Relaxed structures: P6/mmm LaZn5(10-10) on Fm-3m CaO(100)

4 cells of LaZn5(10-10) on 8 of CaO(100), with [1-213] along [011]; the film is strained by +2.4% and −0.9% in the plane and −0.6% along its normal. The learned potential PET-MAD placed the film on the substrate, for up to three pairs of terminations. DFT then relaxed up to 6 Å on each side of the interface, with the rest of the substrate held and the rest of the film rigid, and the same atoms of each slab alone.

The interface (64 Ca, 12 La, 64 O and 60 Zn atoms), relaxed in r2SCAN+rVV10:
200
Lattice="-6.7783 0 0 -3.3892 -13.5567 0 0 0 44.8" pbc="T T F"
Ca -8.472 -11.865 6.883
Ca -5.083 -11.865 6.883
O -6.779 -10.171 6.914
O -3.39 -10.171 6.914
Ca -8.472 -8.476 6.883
Ca -5.083 -8.476 6.883
O -6.779 -6.781 6.914
O -3.39 -6.781 6.914
Ca -5.083 -5.087 6.883
Ca -1.694 -5.087 6.883
O -6.779 -3.392 6.914
O -3.39 -3.392 6.914
Ca -5.083 -1.698 6.883
Ca -1.694 -1.698 6.883
O -3.39 -0.003 6.914
O -0.001 -0.003 6.914
Ca -6.778 -10.169 9.249
Ca -3.389 -10.169 9.249
Ca -6.778 -6.779 9.249
Ca -3.389 -6.779 9.249
Ca -6.778 -3.39 9.249
Ca -3.389 -3.39 9.249
Ca -6.778 -0.001 9.249
Ca -3.389 -0.001 9.249
O -8.474 -11.862 9.259
O -5.085 -11.862 9.259
O -8.474 -8.473 9.259
O -5.085 -8.473 9.259
O -5.085 -5.084 9.259
O -1.695 -5.084 9.259
O -5.085 -1.695 9.259
O -1.695 -1.695 9.259
Ca -8.473 -11.862 11.641
Ca -5.084 -11.862 11.641
O -6.778 -10.167 11.641
O -3.389 -10.167 11.641
Ca -8.473 -8.473 11.641
Ca -5.084 -8.473 11.641
O -6.778 -6.778 11.641
O -3.389 -6.778 11.641
Ca -5.084 -5.084 11.641
Ca -1.695 -5.084 11.641
O -6.778 -3.389 11.641
O -3.389 -3.389 11.641
Ca -5.084 -1.695 11.641
Ca -1.695 -1.695 11.641
O -3.389 0 11.641
O 0 0 11.641
O -8.473 -11.862 14.037
O -5.084 -11.862 14.037
Ca -6.778 -10.167 14.037
Ca -3.389 -10.167 14.037
O -8.473 -8.473 14.037
O -5.084 -8.473 14.037
Ca -6.778 -6.778 14.037
Ca -3.389 -6.778 14.037
O -5.084 -5.084 14.037
O -1.695 -5.084 14.037
Ca -6.778 -3.389 14.037
Ca -3.389 -3.389 14.037
O -5.084 -1.695 14.037
O -1.695 -1.695 14.037
Ca -3.389 0 14.037
Ca 0 0 14.037
Ca -8.473 -11.862 16.434
Ca -5.084 -11.862 16.434
O -6.778 -10.167 16.434
O -3.389 -10.167 16.434
Ca -8.473 -8.473 16.434
Ca -5.084 -8.473 16.434
O -6.778 -6.778 16.434
O -3.389 -6.778 16.434
Ca -5.084 -5.084 16.434
Ca -1.695 -5.084 16.434
O -6.778 -3.389 16.434
O -3.389 -3.389 16.434
Ca -5.084 -1.695 16.434
Ca -1.695 -1.695 16.434
O -3.389 0 16.434
O 0 0 16.434
O -8.473 -11.862 18.83
O -5.084 -11.862 18.83
Ca -6.778 -10.167 18.83
Ca -3.389 -10.167 18.83
O -8.473 -8.473 18.83
O -5.084 -8.473 18.83
Ca -6.778 -6.778 18.83
Ca -3.389 -6.778 18.83
O -5.084 -5.084 18.83
O -1.695 -5.084 18.83
Ca -6.778 -3.389 18.83
Ca -3.389 -3.389 18.83
O -5.084 -1.695 18.83
O -1.695 -1.695 18.83
Ca -3.389 0 18.83
Ca 0 0 18.83
O -6.795 -13.55 21.239
Ca -8.495 -11.857 21.235
Ca -5.106 -11.862 21.214
Ca -8.45 -8.478 21.235
Ca -5.06 -8.473 21.214
O -6.744 -6.773 21.205
O -3.372 -6.786 21.239
Ca -5.062 -5.079 21.198
Ca -1.679 -5.082 21.189
O -6.778 -3.389 21.224
O -3.389 -3.389 21.195
Ca -5.098 -1.696 21.189
Ca -1.716 -1.7 21.198
O -0.033 -0.006 21.205
O -6.807 -10.177 21.256
O -3.36 -10.158 21.256
O -1.668 -5.068 23.421
O -5.109 -1.712 23.42
O -5.118 -11.883 23.485
O -5.048 -8.452 23.486
Ca -6.696 -6.721 23.539
Ca -3.388 -3.389 23.543
Ca -0.082 -0.058 23.538
O -8.618 -11.894 23.691
Ca -6.689 -10.196 23.671
Ca -3.476 -10.14 23.672
O -8.326 -8.443 23.689
Ca -3.289 -6.771 23.661
O -5.015 -5.074 23.665
Ca -6.777 -3.389 23.656
O -1.761 -1.706 23.666
Ca -3.488 -0.008 23.661
Zn -9.044 -12.071 25.688
Zn -7.899 -8.269 25.686
Zn -4.908 -5.047 25.714
Zn -1.866 -1.735 25.714
Zn -5.009 -12.673 26.532
Zn -5.148 -7.673 26.529
Zn -2.425 -4.241 26.623
Zn -4.345 -2.544 26.624
Zn -7.11 -5.971 26.678
Zn -6.438 -0.816 26.677
Zn -7.356 -10.802 26.837
Zn -2.804 -9.54 26.837
Zn -6.775 -3.393 26.847
Zn -7.382 -13.552 26.944
Zn -2.778 -6.79 26.945
Zn -5.079 -10.173 27.241
La -9.658 -11.925 28.838
Zn -6.274 -11.933 28.83
La -7.277 -8.418 28.837
Zn -3.885 -8.41 28.831
La -4.725 -5.077 28.805
Zn -1.303 -5.065 28.83
Zn -5.467 -1.721 28.83
La -2.044 -1.711 28.805
Zn -5.079 -10.172 30.34
Zn -2.596 -6.736 30.366
Zn -6.774 -3.394 30.383
Zn -4.172 -0.051 30.366
Zn -5.292 -12.714 31.159
Zn -7.409 -11.017 31.161
Zn -2.75 -9.325 31.159
Zn -4.867 -7.628 31.161
Zn -6.987 -5.936 31.159
Zn -2.326 -4.239 31.161
Zn -4.445 -2.546 31.159
Zn -6.562 -0.85 31.161
Zn -9.74 -11.863 31.941
Zn -7.198 -8.474 31.941
Zn -4.657 -5.084 31.941
Zn -2.115 -1.695 31.941
Zn -8.468 -10.174 33.439
Zn -5.926 -6.785 33.439
Zn -3.384 -3.396 33.439
Zn -0.842 -0.006 33.439
La -5.081 -10.167 33.454
La -2.539 -6.778 33.454
La -6.776 -3.389 33.454
La -4.234 0 33.454
Zn -9.743 -11.864 34.96
Zn -7.201 -8.475 34.96
Zn -4.659 -5.086 34.96
Zn -2.117 -1.697 34.96
Zn -7.441 -10.995 35.75
Zn -4.899 -7.605 35.75
Zn -2.357 -4.216 35.75
Zn -6.593 -0.827 35.75
Zn -5.265 -12.739 35.752
Zn -2.723 -9.349 35.752
Zn -6.96 -5.96 35.752
Zn -4.418 -2.571 35.752
Zn -5.081 -10.172 36.535
Zn -2.539 -6.783 36.535
Zn -6.775 -3.394 36.535
Zn -4.233 -0.004 36.535
La -9.742 -11.868 38.043
Zn -6.356 -11.866 37.954
La -7.2 -8.479 38.043
Zn -3.815 -8.477 37.954
La -4.658 -5.09 38.043
Zn -1.273 -5.087 37.954
Zn -5.509 -1.698 37.954
La -2.116 -1.7 38.043

The strained slab of P6/mmm LaZn5(10-10) alone (12 La and 60 Zn atoms), relaxed in r2SCAN+rVV10:
72
Lattice="-6.7783 0 0 -3.3892 -13.5567 0 0 0 25.6" pbc="T T F"
Zn -9.735 -11.869 6.687
Zn -7.192 -8.482 6.686
Zn -4.651 -5.093 6.688
Zn -2.109 -1.702 6.688
Zn -5.074 -10.176 7.13
Zn -2.531 -6.786 7.131
Zn -6.768 -3.397 7.173
Zn -4.227 -0.009 7.154
Zn -5.277 -12.717 7.407
Zn -7.412 -11.021 7.406
Zn -2.737 -9.328 7.406
Zn -4.869 -7.634 7.406
Zn -6.972 -5.943 7.406
Zn -2.33 -4.245 7.407
Zn -4.428 -2.552 7.407
Zn -6.567 -0.851 7.407
Zn -6.346 -11.869 9.645
Zn -3.803 -8.479 9.645
Zn -8.038 -5.089 9.644
Zn -5.498 -1.701 9.643
La -9.733 -11.867 9.679
La -7.192 -8.48 9.679
La -4.65 -5.092 9.679
La -2.108 -1.701 9.679
Zn -5.073 -10.175 11.187
Zn -2.531 -6.785 11.186
Zn -6.767 -3.396 11.188
Zn -4.226 -0.007 11.187
Zn -5.286 -12.717 11.975
Zn -7.403 -11.02 11.977
Zn -2.744 -9.328 11.975
Zn -4.861 -7.631 11.977
Zn -6.98 -5.938 11.975
Zn -2.319 -4.242 11.977
Zn -4.438 -2.549 11.975
Zn -6.556 -0.853 11.977
Zn -9.734 -11.866 12.756
Zn -7.192 -8.476 12.756
Zn -4.65 -5.087 12.756
Zn -2.108 -1.698 12.756
Zn -8.461 -10.177 14.255
La -5.075 -10.17 14.269
Zn -5.92 -6.788 14.255
La -2.533 -6.781 14.269
La -6.769 -3.392 14.269
Zn -3.378 -3.398 14.255
La -4.228 -0.003 14.269
Zn -0.836 -0.009 14.255
Zn -9.736 -11.867 15.775
Zn -7.195 -8.478 15.775
Zn -4.653 -5.088 15.775
Zn -2.111 -1.699 15.775
Zn -5.259 -12.741 16.567
Zn -7.434 -10.997 16.565
Zn -2.717 -9.352 16.567
Zn -4.893 -7.608 16.565
Zn -6.953 -5.963 16.567
Zn -2.351 -4.219 16.565
Zn -4.411 -2.574 16.567
Zn -6.587 -0.83 16.565
Zn -5.074 -10.175 17.35
Zn -2.533 -6.785 17.35
Zn -6.769 -3.396 17.35
Zn -4.227 -0.007 17.35
Zn -6.35 -11.868 18.77
Zn -3.808 -8.479 18.77
Zn -8.045 -5.09 18.77
Zn -5.503 -1.701 18.77
La -9.736 -11.871 18.858
La -7.194 -8.482 18.858
La -4.652 -5.092 18.858
La -2.11 -1.703 18.858

The interface (64 Ca, 12 La, 64 O and 60 Zn atoms), relaxed in r2SCAN+rVV10:
200
Lattice="-6.7783 0 0 -3.3892 -13.5567 0 0 0 44.8" pbc="T T F"
Ca -8.472 -11.865 6.616
Ca -5.083 -11.865 6.616
O -6.779 -10.171 6.647
O -3.39 -10.171 6.647
Ca -8.472 -8.476 6.616
Ca -5.083 -8.476 6.616
O -6.779 -6.781 6.647
O -3.39 -6.781 6.647
Ca -5.083 -5.087 6.616
Ca -1.694 -5.087 6.616
O -6.779 -3.392 6.647
O -3.39 -3.392 6.647
Ca -5.083 -1.698 6.616
Ca -1.694 -1.698 6.616
O -3.39 -0.003 6.647
O -0.001 -0.003 6.647
O -8.474 -11.862 8.992
O -5.085 -11.862 8.992
Ca -6.778 -10.169 8.982
Ca -3.389 -10.169 8.982
O -8.474 -8.473 8.992
O -5.085 -8.473 8.992
Ca -6.778 -6.779 8.982
Ca -3.389 -6.779 8.982
O -5.085 -5.084 8.992
O -1.695 -5.084 8.992
Ca -6.778 -3.39 8.982
Ca -3.389 -3.39 8.982
O -5.085 -1.695 8.992
O -1.695 -1.695 8.992
Ca -6.778 -0.001 8.982
Ca -3.389 -0.001 8.982
Ca -8.473 -11.862 11.374
Ca -5.084 -11.862 11.374
O -6.778 -10.167 11.374
O -3.389 -10.167 11.374
Ca -8.473 -8.473 11.374
Ca -5.084 -8.473 11.374
O -6.778 -6.778 11.374
O -3.389 -6.778 11.374
Ca -5.084 -5.084 11.374
Ca -1.695 -5.084 11.374
O -6.778 -3.389 11.374
O -3.389 -3.389 11.374
Ca -5.084 -1.695 11.374
Ca -1.695 -1.695 11.374
O -3.389 0 11.374
O 0 0 11.374
O -8.473 -11.862 13.771
O -5.084 -11.862 13.771
Ca -6.778 -10.167 13.771
Ca -3.389 -10.167 13.771
O -8.473 -8.473 13.771
O -5.084 -8.473 13.771
Ca -6.778 -6.778 13.771
Ca -3.389 -6.778 13.771
O -5.084 -5.084 13.771
O -1.695 -5.084 13.771
Ca -6.778 -3.389 13.771
Ca -3.389 -3.389 13.771
O -5.084 -1.695 13.771
O -1.695 -1.695 13.771
Ca -3.389 0 13.771
Ca 0 0 13.771
Ca -8.473 -11.862 16.167
Ca -5.084 -11.862 16.167
O -6.778 -10.167 16.167
O -3.389 -10.167 16.167
Ca -8.473 -8.473 16.167
Ca -5.084 -8.473 16.167
O -6.778 -6.778 16.167
O -3.389 -6.778 16.167
Ca -5.084 -5.084 16.167
Ca -1.695 -5.084 16.167
O -6.778 -3.389 16.167
O -3.389 -3.389 16.167
Ca -5.084 -1.695 16.167
Ca -1.695 -1.695 16.167
O -3.389 0 16.167
O 0 0 16.167
O -8.473 -11.862 18.563
O -5.084 -11.862 18.563
Ca -6.778 -10.167 18.563
Ca -3.389 -10.167 18.563
O -8.473 -8.473 18.563
O -5.084 -8.473 18.563
Ca -6.778 -6.778 18.563
Ca -3.389 -6.778 18.563
O -5.084 -5.084 18.563
O -1.695 -5.084 18.563
Ca -6.778 -3.389 18.563
Ca -3.389 -3.389 18.563
O -5.084 -1.695 18.563
O -1.695 -1.695 18.563
Ca -3.389 0 18.563
Ca 0 0 18.563
Ca -8.489 -11.871 20.936
Ca -8.46 -8.465 20.937
O -3.356 -6.755 20.937
Ca -5.071 -5.082 20.928
O -6.777 -3.388 20.943
Ca -1.707 -1.697 20.928
O -3.421 -0.022 20.939
O -3.401 -13.554 20.976
Ca -5.111 -11.861 20.972
O -3.419 -10.191 20.955
O -6.751 -10.149 20.958
Ca -5.059 -8.476 20.972
O -6.769 -6.782 20.975
Ca -1.675 -5.085 20.951
O -3.389 -3.389 20.976
Ca -5.103 -1.695 20.951
O -5.074 -5.061 23.148
O -1.705 -1.716 23.148
O -8.457 -11.884 23.185
O -8.498 -8.454 23.191
Ca -3.324 -10.228 23.33
Ca -6.854 -10.104 23.336
Ca -3.35 -6.742 23.29
Ca -6.777 -3.389 23.29
Ca -3.435 -0.039 23.289
Ca -3.505 -13.511 23.428
O -4.936 -8.474 23.416
Ca -6.657 -6.83 23.422
Ca -3.385 -3.393 23.444
O -5.239 -11.864 23.458
O -1.614 -5.085 23.59
O -5.156 -1.696 23.593
Zn -4.658 -5.151 26.109
La -1.421 -5.115 26.08
La -5.319 -1.673 26.083
Zn -2.062 -1.644 26.104
La -6.048 -11.858 26.15
Zn -9.632 -11.85 26.22
Zn -7.243 -8.489 26.232
La -4.03 -8.479 26.184
Zn -8.429 -10.18 27.571
Zn -6.058 -6.697 27.576
Zn -3.365 -3.391 27.561
Zn -0.666 -0.084 27.573
Zn -8.555 -12.718 28.398
Zn -8.329 -7.629 28.406
Zn -3.631 -5.965 28.439
Zn -5.715 -4.212 28.367
Zn -1.007 -2.576 28.369
Zn -3.089 -0.823 28.431
Zn -3.979 -11.003 28.469
Zn -6.117 -9.339 28.471
Zn -6.301 -11.851 29.247
Zn -8.034 -5.099 29.178
Zn -5.462 -1.691 29.177
Zn -3.801 -8.494 29.265
La -8.439 -10.175 30.703
La -5.931 -6.787 30.68
Zn -2.524 -6.777 30.73
Zn -6.747 -3.394 30.714
La -3.359 -3.395 30.66
Zn -4.191 -0.009 30.727
La -0.786 -0.002 30.677
Zn -5.052 -10.175 30.75
Zn -6.323 -11.867 32.277
Zn -3.781 -8.477 32.277
Zn -8.018 -5.088 32.277
Zn -5.476 -1.699 32.277
Zn -8.652 -12.716 33.057
Zn -3.993 -11.023 33.056
Zn -6.111 -9.326 33.057
Zn -8.23 -7.634 33.056
Zn -3.569 -5.937 33.057
Zn -5.688 -4.245 33.056
Zn -1.027 -2.548 33.057
Zn -3.146 -0.855 33.056
Zn -8.443 -10.172 33.801
Zn -5.901 -6.782 33.801
Zn -3.359 -3.393 33.801
Zn -0.817 -0.004 33.801
La -6.323 -11.866 35.324
La -3.782 -8.476 35.324
La -8.018 -5.087 35.324
La -5.476 -1.698 35.324
Zn -9.715 -11.87 35.351
Zn -7.173 -8.481 35.351
Zn -4.631 -5.092 35.351
Zn -2.089 -1.703 35.351
Zn -8.447 -10.177 37.187
Zn -5.906 -6.788 37.187
Zn -3.364 -3.398 37.187
Zn -0.822 -0.009 37.187
Zn -8.606 -12.764 37.51
Zn -4.053 -10.978 37.51
Zn -6.064 -9.375 37.51
Zn -8.289 -7.589 37.51
Zn -3.522 -5.986 37.51
Zn -5.747 -4.2 37.51
Zn -0.98 -2.596 37.51
Zn -3.205 -0.811 37.51
Zn -6.331 -11.871 38.287
Zn -3.789 -8.482 38.287
Zn -8.025 -5.093 38.287
Zn -5.484 -1.704 38.287

The strained slab of P6/mmm LaZn5(10-10) alone (12 La and 60 Zn atoms), relaxed in r2SCAN+rVV10:
72
Lattice="-6.7783 0 0 -3.3892 -13.5567 0 0 0 25.6" pbc="T T F"
La -6.31 -11.881 6.747
La -3.79 -8.474 6.748
La -8.023 -5.086 6.74
La -5.471 -1.706 6.739
Zn -9.708 -11.874 6.753
Zn -7.168 -8.482 6.754
Zn -4.626 -5.096 6.753
Zn -2.082 -1.703 6.752
Zn -8.439 -10.177 8.16
Zn -5.907 -6.782 8.171
Zn -3.358 -3.396 8.17
Zn -0.806 -0.013 8.172
Zn -8.622 -12.742 8.982
Zn -4.015 -10.998 8.98
Zn -6.085 -9.355 8.981
Zn -8.257 -7.611 8.98
Zn -3.545 -5.963 8.982
Zn -5.712 -4.22 8.981
Zn -1.002 -2.576 8.982
Zn -3.167 -0.832 8.981
Zn -6.319 -11.871 9.803
Zn -3.781 -8.481 9.803
Zn -8.016 -5.094 9.8
Zn -5.474 -1.702 9.8
La -8.44 -10.176 11.268
Zn -5.05 -10.176 11.307
La -5.899 -6.788 11.271
Zn -2.509 -6.786 11.307
Zn -6.744 -3.398 11.307
La -3.356 -3.398 11.271
Zn -4.202 -0.009 11.307
La -0.813 -0.009 11.271
Zn -6.321 -11.869 12.849
Zn -3.779 -8.48 12.849
Zn -8.015 -5.091 12.849
Zn -5.473 -1.702 12.849
Zn -8.65 -12.718 13.63
Zn -3.991 -11.026 13.628
Zn -6.108 -9.329 13.63
Zn -8.227 -7.637 13.628
Zn -3.566 -5.94 13.63
Zn -5.686 -4.247 13.628
Zn -1.025 -2.551 13.63
Zn -3.144 -0.858 13.628
Zn -8.441 -10.175 14.373
Zn -5.899 -6.785 14.373
Zn -3.357 -3.396 14.373
Zn -0.815 -0.007 14.373
Zn -9.712 -11.873 15.923
La -6.321 -11.868 15.896
Zn -7.171 -8.484 15.923
La -3.779 -8.479 15.896
La -8.016 -5.09 15.896
Zn -4.629 -5.095 15.923
La -5.474 -1.701 15.896
Zn -2.087 -1.706 15.923
Zn -8.445 -10.18 17.759
Zn -5.903 -6.791 17.759
Zn -3.361 -3.401 17.759
Zn -0.82 -0.012 17.759
Zn -8.604 -12.767 18.082
Zn -4.051 -10.981 18.082
Zn -6.062 -9.378 18.082
Zn -8.287 -7.592 18.082
Zn -3.52 -5.988 18.082
Zn -5.745 -4.203 18.082
Zn -0.978 -2.599 18.082
Zn -3.203 -0.814 18.082
Zn -6.329 -11.874 18.859
Zn -3.787 -8.485 18.859
Zn -8.023 -5.096 18.859
Zn -5.481 -1.707 18.859

The interface (64 Ca, 12 La, 64 O and 60 Zn atoms), relaxed in r2SCAN+rVV10:
200
Lattice="-6.7783 0 0 -3.3892 -13.5567 0 0 0 44.8" pbc="T T F"
Ca -8.472 -11.865 6.618
Ca -5.083 -11.865 6.618
O -6.779 -10.171 6.649
O -3.39 -10.171 6.649
Ca -8.472 -8.476 6.618
Ca -5.083 -8.476 6.618
O -6.779 -6.781 6.649
O -3.39 -6.781 6.649
Ca -5.083 -5.087 6.618
Ca -1.694 -5.087 6.618
O -6.779 -3.392 6.649
O -3.39 -3.392 6.649
Ca -5.083 -1.698 6.618
Ca -1.694 -1.698 6.618
O -3.39 -0.003 6.649
O -0.001 -0.003 6.649
O -8.474 -11.862 8.994
O -5.085 -11.862 8.994
Ca -6.778 -10.169 8.984
Ca -3.389 -10.169 8.984
O -8.474 -8.473 8.994
O -5.085 -8.473 8.994
Ca -6.778 -6.779 8.984
Ca -3.389 -6.779 8.984
O -5.085 -5.084 8.994
O -1.695 -5.084 8.994
Ca -6.778 -3.39 8.984
Ca -3.389 -3.39 8.984
O -5.085 -1.695 8.994
O -1.695 -1.695 8.994
Ca -6.778 -0.001 8.984
Ca -3.389 -0.001 8.984
Ca -8.473 -11.862 11.375
Ca -5.084 -11.862 11.375
O -6.778 -10.167 11.375
O -3.389 -10.167 11.375
Ca -8.473 -8.473 11.375
Ca -5.084 -8.473 11.375
O -6.778 -6.778 11.375
O -3.389 -6.778 11.375
Ca -5.084 -5.084 11.375
Ca -1.695 -5.084 11.375
O -6.778 -3.389 11.375
O -3.389 -3.389 11.375
Ca -5.084 -1.695 11.375
Ca -1.695 -1.695 11.375
O -3.389 0 11.375
O 0 0 11.375
O -8.473 -11.862 13.772
O -5.084 -11.862 13.772
Ca -6.778 -10.167 13.772
Ca -3.389 -10.167 13.772
O -8.473 -8.473 13.772
O -5.084 -8.473 13.772
Ca -6.778 -6.778 13.772
Ca -3.389 -6.778 13.772
O -5.084 -5.084 13.772
O -1.695 -5.084 13.772
Ca -6.778 -3.389 13.772
Ca -3.389 -3.389 13.772
O -5.084 -1.695 13.772
O -1.695 -1.695 13.772
Ca -3.389 0 13.772
Ca 0 0 13.772
Ca -8.473 -11.862 16.168
Ca -5.084 -11.862 16.168
O -6.778 -10.167 16.168
O -3.389 -10.167 16.168
Ca -8.473 -8.473 16.168
Ca -5.084 -8.473 16.168
O -6.778 -6.778 16.168
O -3.389 -6.778 16.168
Ca -5.084 -5.084 16.168
Ca -1.695 -5.084 16.168
O -6.778 -3.389 16.168
O -3.389 -3.389 16.168
Ca -5.084 -1.695 16.168
Ca -1.695 -1.695 16.168
O -3.389 0 16.168
O 0 0 16.168
O -8.473 -11.862 18.565
O -5.084 -11.862 18.565
Ca -6.778 -10.167 18.565
Ca -3.389 -10.167 18.565
O -8.473 -8.473 18.565
O -5.084 -8.473 18.565
Ca -6.778 -6.778 18.565
Ca -3.389 -6.778 18.565
O -5.084 -5.084 18.565
O -1.695 -5.084 18.565
Ca -6.778 -3.389 18.565
Ca -3.389 -3.389 18.565
O -5.084 -1.695 18.565
O -1.695 -1.695 18.565
Ca -3.389 0 18.565
Ca 0 0 18.565
Ca -8.48 -11.889 20.923
Ca -5.082 -11.867 20.934
O -6.773 -10.177 20.917
O -3.397 -10.174 20.939
Ca -8.478 -8.489 20.921
Ca -5.083 -8.495 20.922
Ca -1.682 -5.084 20.937
O -6.775 -6.778 20.966
O -3.389 -6.776 20.966
Ca -5.091 -5.098 20.983
O -6.757 -3.401 21.005
O -3.401 -3.41 20.973
Ca -5.076 -1.685 20.951
Ca -1.696 -1.697 20.966
O -6.782 -0.024 20.96
O -3.384 -0.011 20.962
O -8.505 -11.892 23.202
Ca -6.864 -10.218 23.239
O -8.467 -8.508 23.213
O -5.064 -8.497 23.242
Ca -3.423 -13.542 23.33
O -5.075 -11.847 23.278
Ca -3.371 -6.867 23.3
O -1.668 -5.107 23.286
Ca -3.399 -3.378 23.315
O -5.056 -1.679 23.344
O -1.694 -1.732 23.275
Ca -6.734 -13.489 23.418
Ca -3.337 -10.222 23.357
Ca -6.801 -6.83 23.355
O -5.077 -5.156 23.431
Ca -6.761 -3.364 23.418
Zn -5.231 -8.622 25.236
Zn -1.911 -5.037 25.248
Zn -4.933 -1.547 25.376
Zn -5.433 -11.216 25.656
La -4.882 -5.673 26.565
Zn -6.594 -12.997 26.883
Zn -3.914 -9.585 27.011
La -7.596 -9.323 27.026
La -2.232 -2.501 26.997
La -9.847 -12.822 27.144
Zn -8.078 -6.242 27.124
Zn -5.875 -2.704 27.142
Zn -5.38 -11.12 28.527
Zn -2.995 -7.596 28.481
Zn -6.972 -4.438 28.588
Zn -4.407 -1.006 28.611
Zn -7.639 -11.986 29.273
Zn -2.991 -10.273 29.35
Zn -5.141 -8.629 29.302
Zn -2.559 -5.163 29.279
Zn -4.63 -3.542 29.273
Zn -2.096 -0.1 29.299
Zn -7.246 -6.937 29.388
Zn -6.778 -1.808 29.364
Zn -4.877 -6.079 29.929
Zn -7.418 -9.475 30.121
Zn -2.334 -2.666 30.11
Zn -9.944 -12.832 30.169
Zn -8.69 -11.158 31.671
La -5.303 -11.158 31.672
Zn -6.148 -7.769 31.671
La -2.761 -7.769 31.672
La -6.997 -4.379 31.672
Zn -3.606 -4.38 31.671
La -4.455 -0.99 31.672
Zn -1.065 -0.99 31.671
Zn -9.961 -12.85 33.22
Zn -7.419 -9.461 33.22
Zn -4.877 -6.072 33.22
Zn -2.335 -2.683 33.22
Zn -7.64 -11.997 33.956
Zn -2.964 -10.319 33.96
Zn -5.098 -8.607 33.956
Zn -7.201 -6.929 33.96
Zn -2.556 -5.218 33.956
Zn -4.659 -3.54 33.96
Zn -6.793 -1.829 33.956
Zn -2.117 -0.151 33.96
Zn -5.304 -11.155 34.737
Zn -2.762 -7.766 34.737
Zn -6.998 -4.377 34.737
Zn -4.456 -0.988 34.737
Zn -6.577 -12.85 36.179
Zn -4.035 -9.461 36.179
Zn -8.272 -6.072 36.179
Zn -5.73 -2.683 36.179
La -9.962 -12.847 36.35
La -7.42 -9.458 36.35
La -4.878 -6.069 36.35
La -2.336 -2.68 36.35
Zn -5.304 -11.156 37.989
Zn -2.762 -7.767 37.989
Zn -6.999 -4.378 37.989
Zn -4.457 -0.989 37.989
Zn -7.702 -11.964 38.335
Zn -2.912 -10.342 38.334
Zn -5.16 -8.575 38.335
Zn -7.148 -6.952 38.334
Zn -2.618 -5.185 38.335
Zn -4.606 -3.563 38.334
Zn -6.855 -1.796 38.335
Zn -2.065 -0.174 38.334

The strained slab of P6/mmm LaZn5(10-10) alone (12 La and 60 Zn atoms), relaxed in r2SCAN+rVV10:
72
Lattice="-6.7783 0 0 -3.3892 -13.5567 0 0 0 26.88" pbc="T T F"
Zn -5.015 -8.734 6.74
Zn -2.814 -7.647 7.218
Zn -5.409 -11.153 7.278
Zn -4.51 -1.161 7.334
Zn -6.546 -12.96 8.601
La -4.979 -6.049 8.623
La -9.949 -12.858 8.722
La -7.493 -9.441 8.709
Zn -8.298 -6.115 8.736
La -2.259 -2.747 8.68
Zn -3.862 -9.634 8.774
Zn -5.735 -2.764 8.755
Zn -5.348 -11.19 10.22
Zn -7.01 -4.433 10.223
Zn -4.413 -1.039 10.24
Zn -2.851 -7.76 10.255
Zn -5.139 -8.638 10.934
Zn -7.638 -12.062 10.951
Zn -2.953 -10.369 11.046
Zn -7.216 -6.987 10.976
Zn -2.584 -5.245 10.976
Zn -4.64 -3.574 10.98
Zn -6.785 -1.845 10.972
Zn -2.093 -0.195 10.955
Zn -4.893 -6.124 11.75
Zn -9.952 -12.896 11.796
Zn -7.403 -9.524 11.793
Zn -2.321 -2.722 11.77
Zn -8.681 -11.205 13.328
La -5.294 -11.205 13.329
Zn -6.139 -7.816 13.328
La -2.752 -7.816 13.329
La -6.988 -4.427 13.329
Zn -3.597 -4.427 13.328
La -4.446 -1.038 13.329
Zn -1.055 -1.038 13.328
Zn -9.952 -12.898 14.877
Zn -7.41 -9.508 14.877
Zn -4.868 -6.119 14.877
Zn -2.326 -2.73 14.877
Zn -7.631 -12.044 15.612
Zn -2.955 -10.366 15.616
Zn -5.089 -8.655 15.612
Zn -7.192 -6.977 15.616
Zn -2.547 -5.266 15.612
Zn -4.65 -3.587 15.616
Zn -6.784 -1.876 15.612
Zn -2.108 -0.198 15.616
Zn -5.295 -11.203 16.393
Zn -2.753 -7.813 16.393
Zn -6.989 -4.424 16.393
Zn -4.447 -1.035 16.393
Zn -6.568 -12.897 17.835
Zn -4.026 -9.508 17.835
Zn -8.262 -6.119 17.835
Zn -5.721 -2.73 17.835
La -9.953 -12.895 18.006
La -7.411 -9.505 18.006
La -4.869 -6.116 18.006
La -2.327 -2.727 18.006
Zn -5.295 -11.204 19.645
Zn -2.753 -7.814 19.645
Zn -6.99 -4.425 19.645
Zn -4.448 -1.036 19.645
Zn -7.693 -12.011 19.991
Zn -2.903 -10.389 19.99
Zn -5.151 -8.622 19.991
Zn -7.139 -7 19.99
Zn -2.609 -5.233 19.991
Zn -4.597 -3.611 19.99
Zn -6.845 -1.843 19.991
Zn -2.055 -0.221 19.99
